Relaxed structures: Fm-3m Pd(111) on Fm-3m Pt(111)

1 cell of Pd(111) on 1 of Pt(111), with [01-1] along [10-1]; the film is strained by +1.0% and +1.0% in the plane and −0.7% along its normal. The learned potential PET-MAD placed the film on the substrate, for up to three pairs of terminations. DFT then relaxed up to 6 Å on each side of the interface, with the rest of the substrate held and the rest of the film rigid, and the same atoms of each slab alone.

The interface (Pd6Pt6), relaxed in r2SCAN+rVV10:
12
Lattice="2.7828 0 0 -1.3914 2.4099 0 0 0 38.4" pbc="T T F"
Pt 1.393 0.808 6.883
Pt 0.001 1.607 9.174
Pt 0 0 11.425
Pt 1.393 0.794 13.682
Pt 0.005 1.592 15.943
Pt -1.382 2.398 18.217
Pd 1.405 0.801 20.448
Pd 0.014 1.61 22.657
Pd 0.014 0 24.872
Pd 1.404 0.802 27.079
Pd 0.015 1.605 29.285
Pd 0.014 0.001 31.517

The strained slab of Fm-3m Pd(111) alone (Pd6), relaxed in r2SCAN+rVV10:
6
Lattice="2.7828 0 0 -1.3914 2.4099 0 0 0 25.6" pbc="T T F"
Pd 1.406 0.821 7.263
Pd 0.01 1.608 9.495
Pd -1.385 2.406 11.695
Pd 1.404 0.802 13.899
Pd 0.015 1.605 16.104
Pd 0.014 0.001 18.337
